Relaxed crystal structures

Co2TaWO8 (P2), relaxed in r2SCAN+U:
{"group": "P2", "cell": {"a": 4.635, "b": 5.69, "c": 4.952, "beta": 90.53}, "sites": [["Co", "1c", 0.5, 0.665, 0], ["Co", "1d", 0.5, 0.3427, 0.5], ["W", "1a", 0, 0.1767, 0], ["Ta", "1b", 0, 0.8228, 0.5], ["O", "2e", 0.2141, 0.1104, 0.6837], ["O", "2e", 0.7735, 0.8903, 0.8277], ["O", "2e", 0.2545, 0.3788, 0.152], ["O", "2e", 0.7275, 0.6246, 0.3236]]}
